Relaxed surfaces of Mn2Ti3O8 (P4332)

Miller indices refer to the conventional cell with roughly a = 8.6 Å. A slab's termination, or an adsorbate's site, needn't be the most stable one. Unless it was free, the lattice is the bulk crystal's, which may come from another functional.

A (110) slab (16 Mn, 64 O and 24 Ti atoms), relaxed in r2SCAN:
104
Lattice="8.508 0 0 0 12.0322 0 0 0 26.7322" pbc="T T F"
O 0.794 6.042 7.528
O 0.924 0.068 7.615
O 1.04 9.098 7.558
O 1.261 3.152 7.739
Ti 1.037 7.57 8.544
Ti 0.661 4.619 8.631
Ti 0.988 10.588 8.627
Ti 0.983 1.569 8.673
O 4.135 5.114 8.679
Mn 6.149 5.964 8.817
O 2.935 7.488 8.828
O 7.388 4.403 8.937
O 7.58 1.674 8.96
O 7.566 7.474 9.05
O 2.918 1.567 9.141
O 7.592 10.431 9.087
O 2.924 10.68 9.064
Mn 3.934 3.236 9.153
Mn 6.579 0.031 9.327
Mn 3.936 9.066 9.395
O 1.333 5.843 10.071
Ti 3.335 6.051 10.084
O 1.095 0.097 10.187
O 0.924 8.914 10.15
Ti 3.093 0.075 10.307
O 0.783 3.092 10.298
Ti 7.449 8.908 10.26
O 4.986 0.24 10.403
Ti 7.402 2.972 10.417
O 5.564 8.85 10.406
O 5.426 3.005 10.511
O 5.3 6.1 10.63
O 3.397 4.511 11.299
O 3.418 7.593 11.472
O 7.156 1.471 11.651
O 7.209 4.434 11.694
Mn 0.024 5.982 11.735
Mn 2.024 9.025 11.849
O 3.24 1.381 11.885
Ti 5.25 1.493 11.929
Mn 2.087 3.084 11.859
Ti 5.254 7.581 11.923
O 7.328 7.661 11.867
O 7.612 10.248 11.9
O 2.971 10.805 11.888
Mn 0.004 12.02 11.88
Ti 5.305 4.546 11.968
O 5.081 3.071 13.124
O 5.334 5.995 13.149
O 5.117 0.254 13.294
O 5.471 8.807 13.302
Ti 7.414 9.148 13.349
O 1.217 0.217 13.43
O 0.863 8.77 13.438
Ti 3.16 11.908 13.383
O 1.08 3.029 13.583
O 0.827 5.953 13.608
Ti 1 1.443 14.81
Ti 1.051 4.478 14.765
Ti 0.996 7.531 14.803
O 7.494 7.644 14.847
O 7.225 10.251 14.845
O 3.358 10.808 14.833
O 3.074 1.363 14.865
Mn 6.341 5.94 14.873
Mn 4.258 9.036 14.852
Mn 6.278 12.031 14.883
Mn 4.278 3.042 14.998
O 2.955 4.59 15.038
O 2.902 7.553 15.082
O 7.672 1.431 15.261
O 7.651 4.513 15.433
O 1.046 2.924 16.102
O 1.172 6.019 16.221
O 1.31 0.174 16.327
Ti 3.148 6.052 16.315
O 0.732 8.784 16.329
O 5.037 5.932 16.434
Ti 7.347 8.949 16.425
Ti 3.195 0.116 16.472
O 5.349 8.927 16.545
O 5.178 0.11 16.582
Ti 7.589 2.973 16.648
O 5.587 3.181 16.661
Mn 8.19 11.99 17.337
Mn 2.325 8.993 17.405
Mn 8.188 5.789 17.579
O 7.172 7.457 17.592
O 3.338 10.625 17.645
O 3.312 1.55 17.683
O 7.178 10.377 17.668
O 3.134 4.621 17.795
O 3.326 7.35 17.772
O 7.189 1.536 17.904
Mn 1.895 3.06 17.916
O 8.389 3.91 18.053
Ti 4.915 4.405 18.101
Ti 5.237 7.455 18.059
Ti 5.242 10.468 18.106
Ti 5.291 1.454 18.189
O 5.515 5.872 18.993
O 5.178 8.956 19.118
O 5.048 2.982 19.204
O 5.294 11.958 19.174

A (110) slab (16 Mn, 64 O and 24 Ti atoms), relaxed in r2SCAN:
104
Lattice="8.508 0 0 0 12.0322 0 0 0 26.8466" pbc="T T F"
O 4.996 6.543 7.09
O 1.527 6.41 7.217
Ti 3.354 6.156 7.572
O 1.182 9.07 7.614
O 0.975 0.023 7.778
Mn 6.269 6.14 8.571
Ti 1.023 7.483 8.591
Ti 1.046 10.481 8.69
O 7.279 4.483 8.777
O 3.402 4.826 8.785
O 7.598 1.68 8.922
O 3.122 7.42 8.936
O 7.7 7.522 8.962
Ti 0.955 1.318 9.093
O 7.607 10.407 9.115
O 2.876 1.454 9.201
Mn 4.146 9.113 9.158
O 2.974 10.631 9.199
Mn 3.848 3.096 9.537
Mn 6.762 0.066 9.672
Ti 7.478 3.297 9.991
O 0.977 8.963 10.182
O 0.846 2.938 10.267
O 1.306 6.194 10.302
O 5.611 8.723 10.324
Ti 7.525 8.946 10.287
O 1.05 12.028 10.371
Ti 3.206 0.004 10.456
O 5.007 0.163 10.496
O 5.542 2.958 10.546
Ti 3.095 5.967 10.492
O 5.229 5.971 10.509
O 3.359 4.399 11.457
O 7.32 4.434 11.629
O 7.153 1.163 11.69
O 3.427 7.484 11.651
Ti 5.339 7.46 11.809
O 7.36 7.601 11.838
Mn 1.943 2.983 11.941
Ti 5.485 4.486 11.912
Mn 0.075 5.969 11.876
Mn 2.104 9.008 11.869
O 7.592 10.176 11.888
O 3.259 1.378 11.96
Ti 5.417 1.475 12.036
O 2.965 10.823 12.039
Mn 0.043 11.889 12.17
O 5.45 5.943 13.08
O 5.245 3.063 13.152
O 5.497 8.716 13.218
O 5.107 0.282 13.442
O 0.853 8.742 13.405
Ti 7.412 9.043 13.36
Ti 3.158 12.013 13.486
O 1.243 0.308 13.629
O 0.991 5.961 13.695
O 1.196 3.081 13.767
Mn 4.297 9.167 14.676
Ti 1.163 7.549 14.81
O 7.219 10.234 14.808
Ti 1.231 4.538 14.934
Mn 6.197 6.041 14.905
O 7.513 7.646 14.887
Mn 6.358 0.017 14.978
O 3.106 1.423 15.009
Ti 1.085 1.564 15.038
Mn 4.329 3.055 14.97
O 3.338 10.88 14.959
O 7.681 1.54 15.195
O 3.066 4.59 15.217
O 2.899 7.861 15.157
O 7.613 4.626 15.39
O 0.975 3.053 16.338
O 1.288 6.067 16.3
Ti 7.349 3.057 16.354
O 0.753 8.861 16.35
Ti 7.46 9.02 16.39
O 1.357 0.301 16.522
O 5.56 2.83 16.545
O 5.304 9.028 16.475
Ti 3.271 0.078 16.56
O 5.1 6.087 16.579
O 5.231 0.061 16.664
Ti 3.224 5.728 16.855
Mn 2.508 8.959 17.175
Mn 8.102 5.928 17.31
O 7.13 7.571 17.645
O 7.228 10.425 17.648
O 3.353 10.649 17.731
Mn 8.4 11.943 17.689
Ti 5.209 7.706 17.754
O 3.446 1.502 17.885
O 7.376 1.604 17.911
O 3.344 7.344 17.925
O 7.656 4.198 18.062
O 3.025 4.541 18.069
Ti 5.3 10.575 18.157
Ti 5.277 1.541 18.256
Mn 2.015 2.884 18.276
O 5.229 9.001 19.069
O 5.436 11.986 19.233
Ti 7.608 2.868 19.275
O 5.781 2.614 19.629
O 0.742 2.481 19.757
